Relaxed surfaces of Ho2GeBr2 (R-3m)

Miller indices refer to the conventional cell with roughly a = 4.1 Å, c = 32.5 Å. A slab's termination, or an adsorbate's site, needn't be the most stable one. Unless it was free, the lattice is the bulk crystal's, which may come from another functional.

A (0001) slab (4 Br, 2 Ge and 4 Ho atoms), relaxed in r2SCAN+rVV10:
10
Lattice="4.0786 0 0 -2.0393 3.5321 0 0 0 31.692" pbc="T T F"
Br 0 0 7.661
Ho 2.039 1.177 9.409
Ge 0 2.355 10.98
Ho 0 0 12.549
Br 2.039 1.177 14.294
Br 0 2.355 17.398
Ho 0 0 19.143
Ge 2.039 1.177 20.712
Ho 0 2.355 22.283
Br 0 0 24.031
